Relaxed structures: amorphous SiO2/HfO2 with an oxide layer of 50% Li and 50% Tm

Each slab has the added oxide between SiO2 below and HfO2 above. Learned potentials melted, quenched and relaxed it. DFT then relaxed only its middle, for up to 12 steps.

A slab (Hf24Li4O104Si24Tm4), relaxed in r2SCAN:
160
Lattice="10.5 0 0 0 10.5 0 0 0 28" pbc="T T F"
O 10.174 3.996 5.159
O 0.719 6.55 5.227
O 10.313 9.225 5.32
O 7.575 3.194 5.461
O 2.319 4.42 5.538
O 6.128 1.006 5.637
O 9.475 1.37 5.551
O 4.923 3.544 5.812
Si 0.816 5 5.792
Si 9.132 2.937 5.868
Si 0.765 8.012 5.931
O 2.261 8.677 5.991
Si 6.217 2.586 6.138
O 4.152 6.164 6.08
Si 10.264 0.127 6.204
O 5.412 8.695 6.214
Si 3.755 4.588 6.311
O 3.888 0.28 6.391
O 1.303 0.606 6.42
Si 5.433 10.312 6.532
Si 2.505 10.096 6.793
Si 4.936 7.294 6.957
O 0.504 5.069 7.39
O 6.242 6.45 7.404
O 9.269 3.171 7.472
O 0.287 7.834 7.475
O 9.679 10.195 7.667
O 6.409 2.52 7.764
O 8.171 8.088 7.825
O 3.454 4.271 7.874
O 6.099 10.469 8.014
Si 9.619 8.668 8.225
Si 9.75 4.507 8.257
O 4.032 7.667 8.261
O 8.523 5.543 8.383
Si 7.463 6.754 8.396
O 2.544 9.824 8.385
Si 6.594 1.3 8.825
O 8.138 1.345 9.342
Si 3.067 8.53 9.275
Si 2.992 4.067 9.476
O 9.841 8.284 9.746
O 10.221 4.461 9.756
O 1.759 7.898 9.793
O 1.757 2.993 9.939
O 6.912 6.866 9.945
O 5.734 1.387 10.174
O 4.237 3.377 10.239
O 2.568 5.419 10.162
Li 5.941 8.733 10.307
O 4.028 8.754 10.672
O 9.923 0.056 10.788
Si 8.895 1.289 10.765
Si 0.507 3.563 10.837
Tm 1.088 6.541 11.136
Si 9.467 9.067 11.079
Si 5.07 2.452 11.238
O 7.876 8.714 11.242
O 9.848 2.476 11.254
O 9.275 6.322 11.348
Si 7.833 7.025 11.321
O 7.769 0.915 11.859
O 5.936 3.398 12.195
O 0.651 4.462 12.164
Si 3.727 8.107 12.237
O 4.269 1.414 12.264
O 10.254 8.482 12.348
O 4.754 6.955 12.587
O 2.243 7.65 12.591
O 7.294 6.626 12.751
Tm 5.794 5.21 13.313
O 4.016 9.456 13.281
Si 7.842 0.576 13.433
Si 4.649 0.469 13.504
Tm 9.288 5.691 13.539
Li 10.207 2.842 13.778
O 8.432 9.632 13.794
O 6.249 0.638 13.924
Si 9.912 8.959 13.892
O 7.708 4.541 14.14
O 8.638 1.737 14.16
O 0.537 10.049 14.244
O 9.766 7.581 14.733
O 3.913 0.809 14.916
O 10.461 4.437 14.876
Tm 7.073 2.853 15.103
O 5.241 4.156 15.202
Hf 2.263 9.72 15.165
Li 2.048 6.299 15.575
O 1.528 8.076 15.869
O 1.762 0.341 16.689
O 8.505 3.059 16.664
O 3.745 9.353 16.737
Hf 10.037 4.381 16.752
O 8.86 6.143 16.837
Hf 4.657 0.816 16.9
O 3.599 6.239 16.872
O 6.107 6.286 16.895
Hf 10.223 7.706 16.941
O 3.709 2.664 17.019
O 9.288 9.468 16.967
O 6.262 1.97 17.076
Hf 4.764 4.524 17.073
O 0.915 5.829 17.241
O 6.184 9.786 17.232
Hf 5.112 7.949 17.431
Li 10.406 0.942 17.494
O 0.709 3.001 17.543
Hf 7.632 2.735 18.422
Hf 7.555 6.095 18.398
Hf 7.873 9.506 18.374
Hf 2.233 9.75 18.44
Hf 2.287 2.427 18.459
O 6.275 4.318 18.457
Hf 2.358 6.331 18.48
O 1.135 8.066 18.49
O 3.812 0.742 18.794
O 8.547 0.905 18.843
O 3.296 4.438 18.836
O 6.508 7.864 18.833
O 8.882 4.387 18.892
O 8.983 7.749 18.865
O 3.711 7.897 18.931
O 1.164 0.794 19.04
O 2.498 2.625 20.558
O 7.748 2.627 20.563
O 2.489 6.11 20.561
O 7.739 6.111 20.563
O 2.496 9.614 20.56
O 7.748 9.614 20.561
O 10.272 9.611 20.75
O 5.023 2.62 20.756
O 10.272 2.616 20.753
O 5.015 6.119 20.762
O 10.265 6.113 20.757
O 5.018 9.616 20.757
Hf 3.907 0.869 21.045
Hf 9.158 0.863 21.043
Hf 3.902 4.367 21.048
Hf 9.148 4.363 21.049
Hf 3.902 7.866 21.048
Hf 9.153 7.862 21.046
Hf 1.239 2.616 22.141
Hf 6.49 2.619 22.145
Hf 1.234 6.111 22.145
Hf 6.485 6.116 22.149
Hf 1.238 9.611 22.141
Hf 6.488 9.616 22.143
O 2.53 0.868 22.509
O 7.781 0.868 22.51
O 2.526 4.365 22.519
O 7.775 4.367 22.524
O 2.526 7.864 22.516
O 7.778 7.864 22.514
O 0.091 0.861 22.568
O 5.341 0.867 22.571
O 0.084 4.363 22.575
O 5.335 4.367 22.577
O 0.087 7.864 22.573
O 5.337 7.871 22.578

A slab (Hf24Li4O104Si24Tm4), relaxed in r2SCAN:
160
Lattice="10.5 0 0 0 10.5 0 0 0 28" pbc="T T F"
O 3.506 0.895 5.029
O 6.03 0.002 5.156
O 0.724 1.404 5.179
O 8.492 1.073 5.257
O 3.828 8.836 5.468
Si 4.524 10.298 5.692
Si 2.151 1.126 5.912
Si 9.848 1.529 6.036
O 1.508 7.546 6.029
Si 7.138 0.727 6.102
O 4.62 3.964 6.141
O 7.426 4.479 6.085
O 1.972 4.996 6.238
O 9.909 5.659 6.319
O 9.697 3.078 6.443
Si 2.565 8.672 6.512
O 1.912 10.171 6.634
O 6.497 2.115 6.672
Si 6.124 3.7 6.744
Si 0.924 6.165 6.703
O 2.488 2.455 6.808
Si 3.104 3.962 6.808
Si 8.919 4.444 6.791
O 4.598 0.019 7.33
O 9.974 0.565 7.349
O 7.571 10.186 7.285
O 3.237 8.404 7.986
Si 8.942 10.105 8.167
O 6.092 4.233 8.287
O 3.309 4.565 8.273
O 0.801 6.593 8.272
O 8.658 4.427 8.409
O 9.435 8.549 8.402
Si 4.135 9.627 8.615
Si 10.279 7.44 9.179
Si 7.239 4.774 9.298
O 5.528 8.821 9.324
O 8.849 0.315 9.617
O 6.714 6.324 9.628
Si 3.275 4.383 9.848
O 3.443 10.406 9.819
Li 8.256 2.11 9.935
O 9.394 6.377 10.084
O 4.251 3.196 10.21
O 3.669 5.894 10.293
Si 6.251 7.726 10.353
O 7.241 3.796 10.575
O 0.039 8.373 10.567
O 1.891 4.028 10.691
Li 10.246 10.332 10.892
O 7.739 8.074 11.225
O 2.063 1.437 11.339
Si 9.279 7.486 11.292
Si 3.404 0.467 11.351
O 5.125 7.579 11.547
Tm 5.455 3.342 11.843
Si 3.982 6.418 11.78
O 4.768 1.08 11.92
Si 1.99 2.959 11.921
O 2.465 6.814 12.388
O 2.857 9.768 12.385
O 4.652 5.264 12.66
O 10.043 7.049 12.67
O 0.651 3.166 12.842
O 0.183 10.086 12.916
O 3.241 3.068 12.955
Li 6.244 0.821 13.127
Si 1.091 6.828 13.268
O 6.847 2.63 13.42
Si 1.66 9.708 13.464
Li 3.66 4.595 14.093
O 0.992 5.477 14.132
O 1.37 8.19 14.205
O 7.549 10.236 14.211
Si 0.591 3.872 14.317
O 7.1 5.159 14.361
Si 6.652 3.62 14.64
Tm 3.484 1.726 14.719
Tm 9.52 9.939 14.705
O 1.999 0.036 14.825
O 5.168 0.469 14.755
O 5.019 3.536 15.036
O 9.65 3.589 14.971
O 1.837 3.304 15.231
Si 6.33 10.008 15.248
O 5.848 8.42 15.433
O 8.824 8.105 15.522
Hf 7.246 6.692 15.591
O 7.161 3.187 16.191
Tm 1.922 8.988 16.75
O 10.34 10.045 16.805
O 6.826 10.341 16.808
O 3.583 2.177 16.897
Hf 9.114 3.567 16.939
O 5.912 5.703 16.855
O 8.463 5.693 16.887
O 0.214 2.203 17.052
Hf 5.226 3.582 17.133
O 0.328 4.713 17.082
O 3.517 4.678 17.095
O 3.795 10.03 17.061
Hf 1.877 3.43 17.355
O 3.403 7.517 17.413
O 7.169 7.847 17.517
O 0.474 7.554 17.611
Hf 9.139 8.456 17.576
Hf 5.197 8.559 17.553
O 8.638 1.948 18.292
Hf 0.114 0.832 18.5
Hf 3.631 0.844 18.539
O 5.515 1.979 18.463
Hf 7.103 0.767 18.601
Hf 10.467 5.898 18.633
Hf 3.794 5.957 18.607
Hf 7.152 6.074 18.617
O 1.793 9.994 18.807
O 1.923 2.023 18.87
O 8.853 4.544 19.025
O 5.417 4.591 19.028
O 8.879 9.956 19.01
O 1.893 4.944 19.058
O 5.362 7.194 19.069
O 8.905 7.153 19.126
O 5.372 9.94 19.085
O 0.128 0.565 20.708
O 3.623 0.562 20.712
O 7.126 0.563 20.714
O 0.129 5.813 20.704
O 3.614 5.814 20.704
O 7.119 5.813 20.7
O 0.128 3.287 20.907
O 3.626 3.287 20.905
O 7.13 3.288 20.902
O 0.122 8.539 20.899
O 3.621 8.538 20.905
O 7.123 8.537 20.896
Hf 1.876 4.404 21.192
Hf 5.376 4.403 21.186
Hf 8.879 4.402 21.189
Hf 1.872 9.655 21.193
Hf 5.373 9.655 21.196
Hf 8.874 9.655 21.192
Hf 0.128 1.816 22.296
Hf 3.627 1.818 22.295
Hf 7.129 1.82 22.295
Hf 0.122 7.069 22.289
Hf 3.619 7.065 22.29
Hf 7.121 7.067 22.285
O 1.875 0.524 22.668
O 5.376 0.525 22.669
O 8.881 0.524 22.666
O 1.879 2.967 22.723
O 5.38 2.967 22.715
O 8.877 2.968 22.722
O 1.873 5.775 22.666
O 5.369 5.774 22.655
O 8.873 5.777 22.656
O 1.868 8.217 22.719
O 5.374 8.215 22.718
O 8.869 8.217 22.716

A slab (Hf24Li4O104Si24Tm4), relaxed in r2SCAN:
160
Lattice="10.5 0 0 0 10.5 0 0 0 28" pbc="T T F"
O 4.682 3.587 5.092
O 3.889 1.062 5.176
O 7.399 4.626 5.204
O 5.248 6.187 5.169
O 4.439 8.883 5.266
O 2.062 2.992 5.529
O 0.279 1.008 5.608
Si 5.783 4.693 5.587
Si 3.622 2.554 5.815
O 9.86 3.636 5.78
O 9.553 6.292 5.938
O 8.658 9.953 5.865
Si 5.192 7.603 5.964
Si 4.602 10.347 5.973
O 6.201 0.14 6.141
Si 0.587 2.57 6.1
Si 8.778 4.847 6.104
O 6.732 8.081 6.241
O 0.325 8.695 6.375
Si 10.162 10.208 6.406
Si 7.301 9.563 6.643
Si 10.303 7.266 7.029
O 5.727 4.439 7.179
O 4.367 7.405 7.334
O 3.867 2.398 7.434
O 4.069 10.345 7.518
O 1.017 6.368 7.645
Li 2.676 8.872 7.582
O 0.714 2.523 7.716
O 8.222 4.952 7.651
O 10.142 0.188 7.96
O 7.586 9.566 8.246
Si 6.739 4.906 8.337
O 9.318 7.638 8.273
Si 4.22 1.172 8.46
Si 10.347 1.604 8.727
O 5.841 1.378 8.84
O 8.703 2.025 8.822
Si 4.479 6.776 8.807
O 3.156 5.865 9.018
O 5.966 6.109 9.038
Si 1.731 6.727 9.108
O 1.99 8.296 9.104
Si 8.503 8.64 9.272
Si 7.197 2.099 9.482
O 6.838 3.719 9.49
O 3.279 1.094 9.726
O 4.565 7.894 9.949
O 0.547 1.643 10.115
O 9.455 9.644 10.148
O 7.719 7.783 10.326
O 0.913 6.292 10.44
Li 3.087 8.945 10.438
O 7.38 1.585 11.032
Si 3.527 1.355 11.357
Tm 6.022 7.328 11.43
O 4.782 2.243 11.635
Si 0.685 1.599 11.718
Si 9.752 9.531 11.741
O 3.533 10.258 11.813
O 2.206 2.005 12.029
Si 0.442 6.616 11.97
O 6.058 9.852 11.956
O 0.458 0.053 12.133
O 10.118 8.01 12.095
Si 7.168 0.505 12.287
O 10.187 2.703 12.293
O 10.004 5.362 12.386
Tm 6.3 3.502 12.546
O 5.825 5.538 12.473
O 8.491 10.13 12.554
Si 4.659 9.589 12.812
O 4.611 8.012 12.908
O 1.694 6.768 12.971
Si 9.838 3.992 13.22
O 6.679 1.407 13.51
O 8.298 3.796 13.701
O 4.551 10.378 14.198
O 5.336 3.637 14.377
Tm 4.975 5.856 14.508
O 0.198 3.94 14.592
O 2.75 5.08 14.63
Si 1.983 6.547 14.582
Hf 5.241 1.71 15.113
O 3.163 7.522 15.121
O 9.856 1.592 15.32
O 3.237 2.088 15.271
O 6.628 6.907 15.271
O 0.613 6.718 15.42
Hf 1.91 3.469 15.62
Hf 8.593 3.06 15.69
Tm 3.334 9.552 15.869
O 6.9 2.246 16.093
O 4.989 0.253 16.77
O 8.546 4.911 16.839
O 1.506 10.14 16.829
O 5.239 5.45 17.03
Hf 10.373 0.895 17.08
O 1.796 4.993 17.073
Hf 7.005 6.565 17.107
O 8.695 10.271 17.09
O 1.19 2.539 17.343
Hf 0.056 6.296 17.315
O 9.1 2.447 17.701
Li 3.38 6.568 17.659
O 8.907 7.419 17.72
Li 7.291 1.427 17.795
O 3.626 8.544 17.765
O 6.522 8.29 18.103
O 3.672 2.982 18.279
O 1.14 7.526 18.315
Hf 5.118 9.788 18.516
Hf 8.392 9.198 18.62
Hf 1.972 3.88 18.727
Hf 5.149 4.21 18.653
Hf 1.817 9.332 18.689
O 6.721 2.98 18.758
Hf 8.426 4.006 18.762
O 10.398 4.991 19.027
O 6.991 5.506 19.121
O 10.465 10.361 19.07
O 3.374 0.09 19.246
O 6.928 0.093 19.176
O 3.401 5.368 19.222
O 1.665 4.134 20.812
O 5.163 4.134 20.811
O 8.659 4.136 20.814
O 1.674 9.384 20.808
O 5.175 9.384 20.813
O 8.67 9.386 20.809
O 1.667 1.413 21.002
O 5.168 1.412 21.009
O 8.667 1.416 21.006
O 1.668 6.663 21.006
O 5.17 6.663 21.008
O 8.669 6.663 21.007
Hf 3.417 0.299 21.292
Hf 6.918 0.299 21.295
Hf 10.417 0.301 21.288
Hf 3.418 5.55 21.293
Hf 6.917 5.548 21.296
Hf 10.417 5.55 21.295
Hf 1.664 2.885 22.395
Hf 5.164 2.887 22.397
Hf 8.664 2.886 22.399
Hf 1.671 8.137 22.394
Hf 5.172 8.137 22.398
Hf 8.671 8.137 22.396
O 3.412 1.742 22.818
O 6.916 1.739 22.823
O 10.417 1.738 22.819
O 3.413 4.184 22.77
O 6.908 4.181 22.773
O 10.41 4.181 22.769
O 3.42 6.993 22.818
O 6.922 6.989 22.823
O 10.421 6.991 22.822
O 3.422 9.435 22.769
O 6.923 9.433 22.771
O 10.42 9.432 22.761

A slab (Hf24Li4O104Si24Tm4), relaxed in r2SCAN:
160
Lattice="10.5 0 0 0 10.5 0 0 0 28" pbc="T T F"
O 6.337 0.711 5.129
O 6.951 3.549 5.059
O 4.456 2.57 5.43
O 8.089 6.135 5.385
O 9.718 8.455 5.442
Si 6.037 2.273 5.57
O 7.079 8.586 5.611
O 1.895 8.942 5.593
O 0.237 0.528 5.736
Si 7.242 4.876 6.031
Si 8.378 7.651 5.977
Si 0.393 9.435 6.035
O 2.039 2.406 6.066
O 3.613 6.975 6.121
O 4.548 9.423 6.1
Si 6.135 9.835 6.05
O 5.799 5.492 6.425
Si 3.227 8.515 6.448
Si 0.662 1.818 6.642
O 9.952 2.892 6.557
Si 3.451 2.865 6.685
O 3.433 4.455 6.967
Si 4.321 5.8 6.991
O 6.229 2.314 7.168
O 8.01 4.345 7.376
O 6.647 10.227 7.548
O 8.595 7.397 7.564
O 0.296 9.447 7.648
Si 8.977 3.139 7.84
O 2.76 8.645 8.022
O 3.767 2.085 8.103
Si 6.831 1.205 8.169
O 0.946 1.65 8.253
O 8.358 1.677 8.271
O 4.397 6.359 8.488
Si 1.286 8.733 8.71
O 0.512 7.299 8.886
Si 9.355 7.593 9.031
O 9.874 3.511 9.159
Li 4.327 8.724 9.39
Si 3.209 2.135 9.64
Si 0.401 2.331 9.604
O 9.137 9.145 9.597
O 6.223 1.131 9.658
O 3.201 0.549 9.994
Si 5.111 6.336 10.017
O 1.839 2.87 10.149
O 5.831 7.777 10.119
O 1.139 9.516 10.107
O 8.836 6.6 10.171
O 10.165 1.177 10.439
O 6.012 5.071 10.504
O 4.369 2.783 10.563
Si 10.132 10.035 10.575
Si 5.61 1.843 10.989
O 3.795 6.333 10.973
O 3.667 8.874 11.296
Si 3.401 10.458 11.5
O 6.728 2.754 11.699
O 4.982 0.537 11.825
Si 8.816 6.484 11.828
Si 6.59 4.443 11.938
O 8.098 5.029 12.07
Tm 6.183 8.872 12.058
O 9.705 9.825 12.063
Si 3.644 7.39 12.199
O 7.957 7.773 12.398
O 2.251 0.293 12.498
O 10.215 6.498 12.573
O 2.291 7.098 12.918
O 4.947 7.633 13.085
O 5.781 4.624 13.275
Li 7.816 1.443 13.48
Li 0.513 4.039 13.659
O 7.021 10.114 13.702
Hf 8.861 9.234 13.822
O 1.655 2.574 13.968
Hf 1.148 0.419 14.161
O 0.434 9.007 14.219
Hf 0.877 7.078 14.251
O 9.558 0.685 14.431
O 4.319 2.083 14.479
Si 2.948 2.818 14.941
O 7.18 2.22 15.013
O 0.066 5.272 14.991
O 8.742 7.763 15.161
Tm 5.703 4.029 15.327
O 2.545 0.046 15.405
Tm 5.598 0.729 15.515
O 3.468 4.255 15.523
O 2.17 7.206 15.72
Tm 8.897 1.749 16.244
O 2.276 2.325 16.379
Si 10.328 4.987 16.563
O 10.128 3.394 16.833
O 6.388 5.778 16.811
O 6.637 9.083 16.797
O 5.577 2.468 16.865
Hf 7.915 7.422 16.909
O 0.254 0.781 17.167
O 1.218 5.385 17.342
O 9.211 5.85 17.326
Hf 2.459 0.499 17.376
O 4.465 0.047 17.461
Hf 2.487 7.111 17.621
O 1.896 9.078 17.638
Hf 2.532 3.801 17.746
O 9.143 8.595 17.954
O 3.694 5.292 18.168
O 8.535 1.812 18.339
O 4.296 7.666 18.318
Hf 5.631 9.172 18.499
O 3.407 2.188 18.627
Hf 5.569 5.791 18.655
Hf 5.411 2.085 18.771
Hf 10.362 2.074 18.796
Hf 0.25 9.143 18.805
Li 10.468 5.763 19.072
O 6.736 7.412 19.119
O 1.125 3.669 19.21
O 6.188 3.925 19.242
O 1.112 7.352 19.233
O 6.353 0.389 19.318
O 1.172 0.472 19.338
O 5.201 2.143 20.932
O 10.453 2.142 20.926
O 5.202 5.642 20.933
O 10.453 5.643 20.927
O 5.203 9.141 20.932
O 10.453 9.142 20.928
O 2.48 2.137 21.128
O 7.728 2.138 21.128
O 2.48 5.638 21.126
O 7.729 5.638 21.127
O 2.481 9.138 21.124
O 7.731 9.137 21.128
Hf 1.368 0.387 21.411
Hf 6.617 0.386 21.417
Hf 1.368 3.887 21.411
Hf 6.616 3.888 21.416
Hf 1.367 7.387 21.41
Hf 6.617 7.387 21.416
Hf 3.953 2.136 22.517
Hf 9.205 2.137 22.512
Hf 3.952 5.637 22.516
Hf 9.204 5.637 22.513
Hf 3.952 9.136 22.515
Hf 9.205 9.136 22.514
O 0 0.391 22.884
O 2.808 0.387 22.939
O 5.248 0.389 22.889
O 8.06 0.387 22.94
O 0 3.889 22.883
O 2.807 3.888 22.939
O 5.249 3.889 22.89
O 8.06 3.888 22.939
O 0.001 7.39 22.885
O 2.807 7.387 22.938
O 5.248 7.39 22.89
O 8.059 7.386 22.941

A slab (Hf24Li4O104Si24Tm4), relaxed in r2SCAN:
160
Lattice="10.5 0 0 0 10.5 0 0 0 28" pbc="T T F"
O 7.549 8.555 5.053
O 9.002 6.321 5.234
O 10.416 8.448 5.189
O 5.518 10.246 5.397
O 6.22 2.295 5.584
Si 8.935 7.883 5.594
O 3.552 1.296 5.694
O 8.865 1.651 5.777
O 2.024 6.709 5.846
O 2.268 9.375 5.806
O 0.997 1.225 5.923
O 8.237 4.099 6.044
O 0.493 4.634 5.992
Si 5.123 1.172 6.074
Si 1.264 8.144 6.093
Si 6.49 9.203 6.131
Si 2.34 0.419 6.328
Si 7.66 2.62 6.296
Si 9.44 5.14 6.262
Si 10.136 1.412 6.747
Si 1.809 5.321 6.713
O 3.163 4.462 7.015
O 5.609 8.139 6.987
O 8.773 8.165 7.202
O 7.305 10.165 7.18
O 9.89 0.076 7.626
O 0.75 8.021 7.642
O 5.156 1.197 7.712
O 9.471 5.821 7.74
O 10.246 2.674 7.776
O 2.434 0.303 7.938
O 7.465 2.416 7.9
Si 8.641 9.618 7.904
O 1.423 5.681 8.266
O 5.323 3.706 8.412
Si 4.047 4.688 8.407
O 4.529 6.225 8.418
Si 0.167 6.698 8.438
Si 5.025 7.752 8.463
Si 6.013 2.256 8.609
Li 7.881 4.644 8.734
O 3.753 8.69 8.879
Si 3.165 10.204 9.282
Si 10.233 2.88 9.403
O 6.308 7.699 9.439
O 8.399 9.367 9.459
O 3.359 4.308 9.835
O 10.139 7.011 9.9
O 4.149 0.72 9.958
O 10.275 1.407 10.036
O 8.851 3.629 9.976
O 0.893 3.803 9.964
O 6.44 1.837 10.104
O 1.934 10.008 10.34
Si 7.291 8.581 10.361
Si 2.071 4.491 10.875
Li 3.749 2.085 10.992
O 6.36 9.684 11.074
Si 6.696 0.768 11.315
O 8.059 7.575 11.35
O 1.806 5.961 11.39
Si 9.549 6.891 11.434
O 8.316 0.618 11.566
Si 9.819 1.166 11.572
Si 8.758 3.868 11.669
O 9.4 5.333 11.851
Si 2.038 10.322 11.925
O 2.323 3.42 12.08
O 0.472 0.291 12.303
O 9.747 2.67 12.265
O 7.313 3.751 12.271
O 2.944 1.078 12.472
O 10.381 7.646 12.553
O 2.62 9.004 12.601
O 6.057 1.168 12.716
Hf 1.858 7.267 13.095
Si 2.643 2.438 13.38
Tm 6.132 3.054 13.918
O 3.036 5.991 13.894
O 3.973 3.095 14.04
Li 10.377 1.27 14.102
Li 10.097 8.921 14.095
Tm 7.196 10.322 14.275
O 9.15 10.481 14.284
O 1.552 2.065 14.499
O 1.229 8.107 14.852
O 6.021 4.76 15.226
O 6.778 1.623 15.376
Tm 3.829 4.995 15.434
O 6.882 8.582 15.376
O 2.838 10.078 16.643
Tm 1.573 1.49 16.675
O 2.603 3.631 16.781
O 2.575 6.393 16.828
Hf 1.52 8.469 16.755
O 0.246 10.109 16.93
O 0.072 3.236 17.035
O 5.085 6.633 16.951
O 5.093 3.177 17.066
O 0.085 6.73 17.104
Hf 6.344 4.928 17.189
Hf 6.478 8.24 17.193
O 5.619 10.214 17.251
Hf 6.448 1.621 17.353
Hf 1.2 4.979 17.495
O 7.64 6.389 17.576
O 7.611 3.494 17.738
O 8.235 1.145 18.133
O 8.182 8.728 18.202
O 2.804 1.451 18.446
Hf 3.92 10.159 18.42
O 2.731 8.416 18.533
Hf 9.571 10.178 18.538
Hf 9.343 2.969 18.55
Hf 3.774 3.206 18.596
Hf 3.801 6.702 18.581
Hf 9.286 6.923 18.566
O 10.186 4.943 18.998
O 2.54 4.951 18.999
O 5.203 4.956 18.989
O 5.219 8.338 19.009
O 0.085 1.424 19.075
O 5.25 1.53 19.07
O 0.065 8.444 19.096
O 4.048 3.193 20.7
O 9.3 3.197 20.69
O 4.05 6.69 20.699
O 9.301 6.689 20.689
O 4.053 10.19 20.698
O 9.304 10.189 20.689
O 1.328 3.185 20.892
O 6.575 3.189 20.895
O 1.328 6.685 20.894
O 6.577 6.688 20.895
O 1.331 10.186 20.889
O 6.578 10.188 20.89
Hf 0.218 1.434 21.174
Hf 5.465 1.437 21.183
Hf 0.215 4.936 21.177
Hf 5.463 4.939 21.185
Hf 0.218 8.434 21.174
Hf 5.466 8.439 21.183
Hf 2.799 3.184 22.284
Hf 8.053 3.188 22.277
Hf 2.8 6.684 22.284
Hf 8.054 6.686 22.278
Hf 2.8 10.184 22.281
Hf 8.054 10.187 22.275
O 9.348 1.44 22.644
O 9.348 8.437 22.646
O 1.654 1.433 22.705
O 4.096 1.438 22.655
O 6.909 1.437 22.705
O 1.653 4.933 22.707
O 4.094 4.939 22.658
O 6.906 4.938 22.708
O 9.347 4.941 22.651
O 1.654 8.436 22.705
O 4.096 8.437 22.655
O 6.908 8.439 22.706

A slab (Hf24Li4O104Si24Tm4), relaxed in r2SCAN:
160
Lattice="10.5 0 0 0 10.5 0 0 0 28" pbc="T T F"
O 5.884 4.93 5.174
O 6.747 2.186 5.261
O 7.482 9.965 5.327
O 4.007 6.961 5.459
O 6.456 7.503 5.472
O 4.28 2.982 5.623
O 2.395 1.121 5.742
O 2.08 8.963 5.667
Si 5.82 3.424 5.83
O 1.711 3.65 5.826
O 1.597 6.34 5.796
Si 5.43 6.338 5.902
Si 7.099 0.85 6.127
Si 2.645 7.499 6.148
Si 7.484 8.54 6.138
O 9.919 5.189 6.246
O 8.898 7.745 6.185
Si 2.865 2.581 6.263
Si 1.023 4.974 6.438
Si 1.762 10.338 6.497
O 0.201 0.15 6.827
O 5.765 0.5 7.027
O 8.332 1.097 7.147
Si 9.241 6.435 7.075
O 6.34 3.605 7.371
O 5.428 6.012 7.517
O 7.07 8.876 7.686
O 7.943 5.783 7.767
O 2.886 7.628 7.753
O 3.097 2.569 7.863
O 2.472 10.2 7.941
Si 9.657 0.679 7.957
O 1.308 4.886 8.04
Si 6.574 5.019 8.154
O 10.321 6.966 8.196
Si 6.027 9.979 8.277
Si 3.154 8.936 8.675
O 10.076 2.051 8.751
O 4.735 9.194 8.805
O 9.545 9.984 9.084
Si 0.518 5.753 9.158
Si 2.68 2.656 9.427
O 6.645 0.312 9.519
O 9.835 4.749 9.676
O 6.601 4.955 9.779
Li 8.351 7.809 9.927
O 3.008 1.178 10.044
O 8.233 2.89 10.014
Si 9.969 3.11 10.002
O 1.286 3.191 10.018
O 3.796 3.655 10.061
O 2.553 9.036 10.204
O 1.369 6.242 10.382
Si 9.864 10.031 10.684
Si 7.259 3.845 10.818
Si 2.381 0.037 10.969
O 7.005 8.693 11.012
Si 7.058 10.329 11.005
O 0.764 0.219 11.05
Li 1.358 7.81 11.174
O 9.845 8.489 11.255
O 8.593 0.256 11.407
O 5.972 3.07 11.447
Li 1.533 4.64 11.353
Si 4.434 3.553 11.533
O 10.082 2.816 11.65
O 4.335 5.038 12.147
O 6.034 0.267 12.187
O 8.066 4.412 12.15
O 3.151 10.441 12.364
O 3.66 2.565 12.528
O 3.946 7.404 12.806
Tm 5.877 8.395 12.828
Si 9.162 3.368 12.859
O 1.941 5.553 13.247
Si 3.553 5.913 13.226
Hf 4.588 1.049 13.446
Hf 9.597 8.369 13.353
Li 2.984 8.853 13.396
O 1.006 9.022 13.455
O 8.43 2.315 13.832
O 10.252 4.114 13.815
O 10.153 6.641 13.978
O 7.644 8.336 14.014
O 4.95 9.659 14.173
Si 0.622 5.376 14.262
O 4.054 5.505 14.718
O 5.397 2.413 14.843
O 9.593 9.55 15.053
O 2.987 0.459 15.322
O 2.926 8.34 15.276
Hf 1.189 9.492 15.372
Tm 7.587 2.105 15.673
O 1.12 5.17 15.784
Hf 4.854 4.164 15.93
Hf 7.818 9.119 16.041
Hf 4.408 9.459 16.102
O 6.314 0.218 16.167
O 5.992 8.084 16.256
O 6.86 4.016 16.435
O 0.809 7.886 16.525
O 0.813 0.681 16.552
O 3.194 3.324 16.66
Tm 2.672 6.657 16.658
Hf 2.662 1.517 17.057
O 4.577 5.684 17.27
O 8.586 7.943 17.325
O 8.376 0.328 17.359
O 9.3 2.824 17.483
O 4.239 0.504 17.675
Tm 0.578 4.185 17.738
O 3.815 8.24 17.705
O 9.417 5.473 18.029
Hf 5.545 7.311 18.094
Hf 6.218 0.558 18.205
Hf 10.169 0.739 18.19
Hf 7.875 4.212 18.175
Hf 10.293 7.45 18.168
O 1.436 6.031 18.504
O 1.321 2.178 18.559
O 0.47 9.418 18.629
O 6.805 2.401 18.657
O 6.789 5.818 18.718
O 6.5 9.191 18.69
O 0.029 0.592 20.293
O 5.28 0.59 20.295
O 0.025 4.08 20.303
O 5.276 4.079 20.297
O 0.027 7.578 20.292
O 5.278 7.58 20.29
O 2.553 0.582 20.483
O 7.803 0.586 20.491
O 2.55 4.078 20.497
O 7.801 4.083 20.5
O 2.549 7.576 20.481
O 7.801 7.584 20.488
Hf 1.433 2.329 20.782
Hf 6.685 2.333 20.784
Hf 1.433 5.827 20.782
Hf 6.685 5.832 20.779
Hf 1.438 9.33 20.77
Hf 6.688 9.334 20.778
Hf 4.019 0.579 21.874
Hf 9.273 0.583 21.877
Hf 4.021 4.077 21.879
Hf 9.269 4.082 21.886
Hf 4.018 7.577 21.869
Hf 9.269 7.582 21.875
O 5.309 5.831 22.246
O 0.061 9.334 22.237
O 5.309 9.33 22.241
O 0.061 2.329 22.256
O 2.87 2.325 22.308
O 5.309 2.331 22.254
O 8.121 2.332 22.313
O 0.06 5.834 22.253
O 2.871 5.832 22.305
O 8.12 5.837 22.307
O 2.87 9.327 22.295
O 8.122 9.333 22.306
